Relaxed structures: I4/mmm TiAl3(001) on Fd-3m ZnRh2O4(100)

5 cells of TiAl3(001) on 2 of ZnRh2O4(100), with [2-10] along [001]; the film is strained by −0.3% and −0.3% in the plane and +0.1% along its normal. The learned potential PET-MAD placed the film on the substrate, for up to three pairs of terminations. DFT then relaxed up to 6 Å on each side of the interface, with the rest of the substrate held and the rest of the film rigid, and the same atoms of each slab alone.

The interface (45 Al, 88 O, 44 Rh, 15 Ti and 22 Zn atoms), relaxed in r2SCAN+rVV10:
214
Lattice="6.0143 6.0143 0 -6.0143 6.0143 0 0 0 50.4" pbc="T T F"
O 1.665 3.435 7.448
O 1.665 9.45 7.448
Rh 0.313 4.628 7.793
Rh 0.313 10.642 7.793
O -1.186 5.679 7.902
O 4.829 5.679 7.902
Zn 2.68 2.93 8.898
Zn 2.68 8.944 8.898
O -0.006 1.282 9.822
O 0.009 4.556 9.786
Rh -4.569 5.937 9.818
Rh 1.445 5.937 9.818
Rh -1.487 5.96 9.773
Rh 4.527 5.96 9.773
O -0.006 7.297 9.822
O 0.009 10.571 9.786
O -3.02 4.582 9.92
O 2.994 4.582 9.92
O -3.033 7.331 9.86
O 2.981 7.331 9.86
Zn -0.024 2.848 10.905
Zn -0.024 8.862 10.905
Rh -3.008 4.51 11.942
Rh 3.007 4.51 11.942
O -4.371 6.018 11.875
O -1.635 6.019 11.87
O 1.644 6.018 11.875
O 4.38 6.019 11.87
Rh -3.011 7.512 11.931
Rh 3.003 7.512 11.931
O -1.638 3.005 12.026
O 1.618 3.003 12.022
O -1.638 9.019 12.026
O 1.618 9.018 12.022
Zn -0.013 6.014 12.992
Zn 6.002 6.014 12.992
O -3.007 4.395 13.979
O 3.007 4.395 13.979
O -3.007 7.634 13.979
O 3.007 7.634 13.979
O 0 1.62 14.143
Rh -1.504 3.007 14.061
Rh 1.504 3.007 14.061
O 0 4.395 14.143
O 0 7.634 14.143
Rh -1.504 9.021 14.061
Rh 1.504 9.021 14.061
O 0 10.409 14.143
Zn -3.007 6.014 15.124
Zn 3.007 6.014 15.124
O -1.388 3.007 16.106
O 1.388 3.007 16.106
O -1.388 9.021 16.106
O 1.388 9.022 16.106
Rh 0 1.504 16.188
Rh 0 4.511 16.188
Rh 0 7.518 16.188
Rh 0 10.525 16.188
O -4.627 6.014 16.27
O -1.388 6.014 16.27
O 1.388 6.014 16.27
O 4.627 6.014 16.27
Zn -3.007 3.007 17.251
Zn 3.007 3.007 17.251
O 0 1.388 18.232
O 0 4.627 18.232
O 0 7.402 18.232
O 0 10.641 18.232
Rh -4.511 6.014 18.314
Rh -1.504 6.014 18.314
Rh 1.504 6.014 18.314
Rh 4.511 6.014 18.314
O -3.007 4.627 18.396
O 3.007 4.627 18.396
O -3.007 7.402 18.396
O 3.007 7.402 18.396
Zn 0 3.007 19.377
Zn 0 9.021 19.377
Rh -3.007 4.511 20.441
Rh 3.007 4.511 20.441
O -4.395 6.014 20.358
O -1.62 6.014 20.358
O 1.62 6.014 20.358
O 4.395 6.014 20.358
Rh -3.007 7.518 20.441
Rh 3.007 7.518 20.441
O -1.62 3.007 20.523
O 1.62 3.007 20.523
O -1.62 9.022 20.523
O 1.62 9.021 20.523
Zn 0 0 21.504
Zn 0 6.014 21.504
O -3.007 4.395 22.485
O 3.007 4.395 22.485
O -3.007 7.634 22.485
O 3.007 7.634 22.485
O 0 1.62 22.649
Rh -1.504 3.007 22.567
Rh 1.504 3.007 22.567
O 0 4.395 22.649
O 0 7.634 22.649
Rh -1.504 9.021 22.567
Rh 1.504 9.021 22.567
O 0 10.409 22.649
Zn -3.007 6.014 23.63
Zn 3.007 6.014 23.63
O -1.388 3.007 24.611
O 1.388 3.007 24.611
O -1.388 9.021 24.611
O 1.388 9.022 24.611
Rh 0 1.504 24.693
Rh 0 4.511 24.693
Rh 0 7.518 24.693
Rh 0 10.525 24.693
O -4.627 6.014 24.775
O -1.388 6.014 24.775
O 1.388 6.014 24.775
O 4.627 6.014 24.775
Zn -3.005 3.039 25.74
Zn 3.003 3.04 25.754
O -0.003 1.394 26.738
O -0.005 4.676 26.721
O -0.003 7.42 26.749
O -0.007 10.664 26.728
O -3.01 4.667 26.777
O 3.001 4.658 26.811
Rh -4.511 6.021 26.821
Rh -1.53 6.038 26.812
Rh 1.515 6.024 26.827
Rh 4.491 6.013 26.809
O 3.01 7.431 26.951
O -3.032 7.451 26.98
Zn 0.046 3.041 27.788
Zn -0.102 9.046 27.801
O -1.67 6.046 28.829
O -4.434 5.989 28.863
O 1.62 6.035 28.882
O 4.37 6.003 28.856
O -1.523 3.003 29.027
Rh -2.981 4.511 29.047
Rh -3.091 7.532 29.024
Rh 3.055 7.549 28.975
O 1.643 9.049 29.009
O 1.532 3.038 29.15
O -1.651 9 29.053
Rh 2.974 4.497 29.19
Zn -0.052 6.207 29.936
Zn -0.053 0.243 29.995
Rh -0.082 2.958 30.75
Rh -0.424 8.636 30.759
Ti 1.949 9.126 30.897
O 3.03 7.466 31.102
Ti 3.372 5.382 31.176
O -3.258 7.145 31.171
Al -2.717 5.423 31.315
O 1.49 5.401 31.847
O -4.375 4.852 31.884
Ti 0.996 1.062 32.297
Al -1.698 2.05 32.342
Al -0.147 10.534 32.337
Ti -0.464 4.568 32.353
Ti -1.999 8.151 32.358
Al 1.834 3.627 32.54
Al 0.716 7.077 32.461
Al 4.847 6.402 34.439
Al -2.341 3.978 34.463
Al -1.212 6.427 34.459
Al 2.396 7.628 34.533
Al 0.02 2.787 34.587
Al 3.606 4.038 34.577
Al -4.82 5.237 34.646
Al -3.615 7.644 34.603
Al -0.048 8.862 34.603
Al 1.154 5.204 34.714
Ti -3.011 5.807 36.637
Al 0.578 1.007 36.684
Ti -1.833 2.209 36.657
Ti 1.798 3.402 36.714
Al -0.62 4.607 36.688
Al 2.989 5.827 36.668
Ti 0.585 7.039 36.684
Al -1.818 8.23 36.674
Al 1.785 9.435 36.656
Ti -0.641 10.65 36.689
Al -0.017 2.818 38.805
Al -2.423 4.019 38.806
Al 3.592 4.021 38.805
Al -4.828 5.224 38.805
Al 1.186 5.222 38.806
Al -1.22 6.427 38.805
Al 4.795 6.425 38.806
Al -3.626 7.628 38.806
Al 2.389 7.63 38.805
Al -0.017 8.831 38.806
Al -1.823 2.214 40.896
Al 1.786 3.417 40.896
Al -3.026 5.822 40.896
Al 0.583 7.025 40.896
Al -0.62 10.634 40.896
Ti 0.583 1.013 40.952
Ti -0.62 4.621 40.952
Ti 2.988 5.824 40.952
Ti -1.823 8.23 40.952
Ti 1.785 9.433 40.952
Al -0.016 2.813 42.999
Al -2.424 4.018 42.998
Al 3.592 4.016 42.999
Al -4.828 5.219 42.999
Al 1.185 5.221 42.998
Al -1.219 6.422 42.999
Al 4.793 6.424 42.998
Al -3.627 7.627 42.998
Al 2.389 7.625 42.999
Al -0.018 8.83 42.998

The strained slab of I4/mmm TiAl3(001) alone (45 Al and 15 Ti atoms), relaxed in r2SCAN+rVV10:
60
Lattice="6.0143 6.0143 0 -6.0143 6.0143 0 0 0 24" pbc="T T F"
Al -1.821 2.268 6.649
Al 1.787 3.471 6.649
Al -3.024 5.877 6.649
Al 0.584 7.08 6.65
Al -0.618 10.689 6.649
Ti 0.584 1.065 6.76
Ti -0.619 4.674 6.76
Ti 2.99 5.877 6.76
Ti -1.821 8.283 6.76
Ti 1.787 9.486 6.76
Al -0.017 2.87 8.852
Al -2.423 4.072 8.852
Al 3.592 4.072 8.852
Al -4.828 5.275 8.852
Al 1.186 5.275 8.852
Al -1.22 6.478 8.852
Al 4.795 6.478 8.852
Al -3.626 7.681 8.852
Al 2.389 7.681 8.852
Al -0.017 8.884 8.852
Al 0.584 1.065 10.97
Ti -1.821 2.268 11.02
Ti 1.787 3.471 11.02
Al -0.618 4.674 10.97
Ti -3.024 5.877 11.02
Al 2.99 5.877 10.97
Ti 0.584 7.079 11.02
Al -1.821 8.282 10.97
Al 1.787 9.485 10.97
Ti -0.618 10.688 11.02
Al -0.017 2.87 13.13
Al -2.422 4.071 13.131
Al 3.592 4.073 13.13
Al -4.828 5.276 13.13
Al 1.186 5.274 13.131
Al -1.219 6.479 13.13
Al 4.795 6.477 13.131
Al -3.625 7.68 13.131
Al 2.389 7.682 13.13
Al -0.017 8.883 13.131
Al -1.823 2.266 15.222
Al 1.786 3.469 15.222
Al -3.025 5.874 15.222
Al 0.583 7.077 15.222
Al -0.62 10.686 15.222
Ti 0.583 1.065 15.278
Ti -0.62 4.673 15.278
Ti 2.988 5.876 15.278
Ti -1.823 8.282 15.278
Ti 1.786 9.485 15.278
Al -0.016 2.865 17.324
Al -2.424 4.07 17.323
Al 3.593 4.068 17.324
Al -4.828 5.271 17.324
Al 1.185 5.273 17.323
Al -1.219 6.474 17.324
Al 4.794 6.476 17.323
Al -3.626 7.679 17.323
Al 2.39 7.677 17.324
Al -0.018 8.882 17.323

The interface (45 Al, 88 O, 44 Rh, 15 Ti and 22 Zn atoms), relaxed in r2SCAN+rVV10:
214
Lattice="6.0143 6.0143 0 -6.0143 6.0143 0 0 0 50.4" pbc="T T F"
O 1.665 3.435 7.368
O 1.665 9.45 7.368
Rh 0.313 4.628 7.714
Rh 0.313 10.642 7.714
O -1.186 5.679 7.822
O 4.829 5.679 7.822
Zn 2.68 2.93 8.819
Zn 2.68 8.944 8.819
O -0.006 1.282 9.743
O 0.009 4.556 9.707
Rh -4.569 5.937 9.739
Rh 1.445 5.937 9.739
Rh -1.487 5.96 9.693
Rh 4.527 5.96 9.693
O -0.006 7.297 9.743
O 0.009 10.571 9.707
O -3.02 4.582 9.841
O 2.994 4.582 9.841
O -3.033 7.331 9.781
O 2.981 7.331 9.781
Zn -0.024 2.848 10.826
Zn -0.024 8.862 10.826
O -4.371 6.018 11.796
O -1.635 6.019 11.791
O 1.644 6.018 11.796
O 4.38 6.019 11.791
O -1.638 3.005 11.946
O 1.618 3.003 11.943
Rh -3.008 4.51 11.863
Rh 3.007 4.51 11.863
Rh -3.011 7.512 11.852
Rh 3.003 7.512 11.852
O -1.638 9.019 11.946
O 1.618 9.018 11.943
Zn -0.013 6.014 12.913
Zn 6.002 6.014 12.913
O -3.007 4.395 13.9
O 3.007 4.395 13.9
O -3.007 7.634 13.9
O 3.007 7.634 13.9
Rh -1.504 3.007 13.982
Rh 1.504 3.007 13.982
Rh -1.504 9.021 13.982
Rh 1.504 9.021 13.982
O 0 1.62 14.064
O 0 4.395 14.064
O 0 7.634 14.064
O 0 10.409 14.064
Zn -3.007 6.014 15.045
Zn 3.007 6.014 15.045
O -1.388 3.007 16.026
O 1.388 3.007 16.026
O -1.388 9.021 16.026
O 1.388 9.022 16.026
Rh 0 1.504 16.108
Rh 0 4.511 16.108
Rh 0 7.518 16.108
Rh 0 10.525 16.108
O -4.627 6.014 16.191
O -1.388 6.014 16.191
O 1.388 6.014 16.191
O 4.627 6.014 16.191
Zn -3.007 3.007 17.172
Zn 3.007 3.007 17.172
O 0 1.388 18.153
O 0 4.627 18.153
Rh -4.511 6.014 18.235
Rh -1.504 6.014 18.235
Rh 1.504 6.014 18.235
Rh 4.511 6.014 18.235
O 0 7.402 18.153
O 0 10.641 18.153
O -3.007 4.627 18.317
O 3.007 4.627 18.317
O -3.007 7.402 18.317
O 3.007 7.402 18.317
Zn 0 3.007 19.298
Zn 0 9.021 19.298
O -4.395 6.014 20.279
O -1.62 6.014 20.279
O 1.62 6.014 20.279
O 4.395 6.014 20.279
O -1.62 3.007 20.443
O 1.62 3.007 20.443
Rh -3.007 4.511 20.361
Rh 3.007 4.511 20.361
Rh -3.007 7.518 20.361
Rh 3.007 7.518 20.361
O -1.62 9.022 20.443
O 1.62 9.021 20.443
Zn 0 0 21.424
Zn 0 6.014 21.424
O -3.007 4.395 22.405
O 3.007 4.395 22.405
O -3.007 7.634 22.405
O 3.007 7.634 22.405
Rh -1.504 3.007 22.488
Rh 1.504 3.007 22.488
Rh -1.504 9.021 22.488
Rh 1.504 9.021 22.488
O 0 1.62 22.57
O 0 4.395 22.57
O 0 7.634 22.57
O 0 10.409 22.57
Zn -3.007 6.014 23.551
Zn 3.007 6.014 23.551
O -1.388 3.007 24.532
O 1.388 3.007 24.532
O -1.388 9.021 24.532
O 1.388 9.022 24.532
Rh 0 1.504 24.614
Rh 0 4.511 24.614
Rh 0 7.518 24.614
Rh 0 10.525 24.614
O -4.627 6.014 24.696
O -1.388 6.014 24.696
O 1.388 6.014 24.696
O 4.627 6.014 24.696
Zn -3.008 3.036 25.685
Zn -3.002 9.025 25.686
O -0.013 1.378 26.65
O -0.013 4.656 26.642
O -0.012 7.387 26.643
O -0.001 10.66 26.646
Rh -1.533 6.006 26.743
Rh 1.49 6.032 26.747
Rh 4.505 6.018 26.744
O -3.033 4.636 26.821
Rh -4.518 6.005 26.757
O -3.017 7.392 26.828
O 3.023 7.413 26.848
O 2.987 4.65 26.859
Zn -0.099 3.027 27.695
Zn 0.003 9.024 27.699
O -1.752 9.056 28.608
O 1.535 3.067 28.848
O -4.427 6.013 28.809
O -1.711 6.04 28.766
O 4.377 6.021 28.793
O 1.548 6.058 28.788
Rh -3.09 7.551 28.834
O -1.628 2.991 28.914
Rh 2.959 4.547 28.86
Rh 2.981 7.505 28.884
O 1.603 8.982 28.902
Rh -2.999 4.473 29.04
Zn -0.017 0.206 29.944
Zn -0.168 6.126 29.994
Rh -0.998 8.69 30.536
Al 1.368 3.164 30.66
Al 1.453 8.95 30.698
Rh -0.947 3.578 30.835
O 0.257 10.334 30.78
O 2.5 7.492 30.919
O -3.649 7.709 30.872
O 2.624 4.503 31.1
Al 2.558 6.191 32.132
Al -0.837 1.538 32.173
Al -2.623 4.157 32.331
Al 0.052 5.114 32.415
Al -3.5 6.82 32.396
Al -2.269 9.728 32.397
Al 0.213 11.101 32.404
Al -0.739 7.588 32.529
Ti -0.522 3.322 34.322
Ti 4.351 5.724 34.299
Al 3.108 8.154 34.326
Al 1.957 4.425 34.441
Ti -4.047 4.617 34.408
Ti 0.801 6.799 34.438
Al 0.757 0.999 34.455
Al -1.649 5.74 34.482
Ti -2.774 8.131 34.529
Al -0.353 9.323 34.533
Al -1.071 1.524 36.514
Al -2.257 3.92 36.544
Al 2.569 6.294 36.521
Al 0.168 11.161 36.544
Al 1.356 2.707 36.56
Al 3.789 3.911 36.557
Al 0.154 5.084 36.561
Al -3.439 6.338 36.574
Al -1.01 7.496 36.581
Al 1.389 8.719 36.554
Ti 0.765 0.904 38.661
Al -0.44 3.309 38.723
Al -4.048 4.512 38.723
Ti 1.968 4.513 38.661
Ti -1.641 5.716 38.661
Al 4.372 5.715 38.723
Al 0.763 6.918 38.723
Al -2.845 8.121 38.723
Ti 3.171 8.121 38.661
Ti -0.438 9.324 38.661
Al -1.041 1.505 40.863
Al 1.363 2.707 40.862
Al -2.245 3.91 40.862
Al 3.77 3.911 40.863
Al 0.162 5.114 40.863
Al -3.447 6.316 40.863
Al 2.566 6.315 40.862
Al -1.042 7.518 40.862
Al 1.365 8.722 40.863
Al 0.16 11.127 40.862
Ti -0.444 3.306 42.913
Ti -4.052 4.508 42.913
Ti 4.368 5.711 42.913
Ti 0.759 6.914 42.913
Ti -2.849 8.117 42.913
Al 0.76 0.899 43.015
Al 1.963 4.507 43.015
Al -1.645 5.71 43.015
Al 3.166 8.116 43.015
Al -0.442 9.319 43.015

The strained slab of I4/mmm TiAl3(001) alone (45 Al and 15 Ti atoms), relaxed in r2SCAN+rVV10:
60
Lattice="6.0143 6.0143 0 -6.0143 6.0143 0 0 0 24" pbc="T T F"
Al -1.04 1.57 6.697
Al 1.365 2.774 6.698
Al -2.243 3.977 6.698
Al 3.771 3.976 6.698
Al 0.163 5.179 6.698
Al -3.446 6.382 6.698
Al 2.568 6.382 6.698
Al -1.041 7.585 6.698
Al 1.366 8.787 6.698
Al 0.162 11.194 6.698
Ti -0.439 3.375 8.698
Ti -4.048 4.578 8.698
Ti 4.372 5.781 8.698
Ti 0.764 6.984 8.698
Ti -2.845 8.186 8.698
Al 0.764 0.969 8.798
Al 1.967 4.578 8.798
Al -1.642 5.781 8.798
Al 3.17 8.187 8.798
Al -0.439 9.389 8.798
Al -1.041 1.571 10.863
Al 1.365 2.775 10.863
Al -2.243 3.978 10.863
Al 3.771 3.977 10.863
Al 0.162 5.18 10.863
Al -3.446 6.383 10.863
Al 2.568 6.384 10.863
Al -1.04 7.586 10.863
Al 1.365 8.788 10.863
Al 0.162 11.195 10.863
Ti 0.764 0.971 12.968
Al -0.44 3.377 13.03
Al -4.049 4.58 13.03
Ti 1.967 4.58 12.968
Ti -1.641 5.783 12.968
Al 4.371 5.783 13.03
Al 0.762 6.985 13.03
Al -2.846 8.188 13.03
Ti 3.17 8.189 12.968
Ti -0.438 9.392 12.968
Al -1.042 1.572 15.17
Al 1.362 2.774 15.169
Al -2.246 3.977 15.169
Al 3.769 3.978 15.17
Al 0.161 5.181 15.17
Al -3.448 6.384 15.17
Al 2.565 6.383 15.169
Al -1.043 7.586 15.169
Al 1.364 8.79 15.17
Al 0.16 11.194 15.169
Ti -0.445 3.373 17.22
Ti -4.053 4.576 17.22
Ti 4.367 5.779 17.22
Ti 0.758 6.981 17.22
Ti -2.85 8.184 17.22
Al 0.759 0.966 17.322
Al 1.962 4.575 17.322
Al -1.646 5.778 17.322
Al 3.165 8.183 17.322
Al -0.443 9.386 17.322
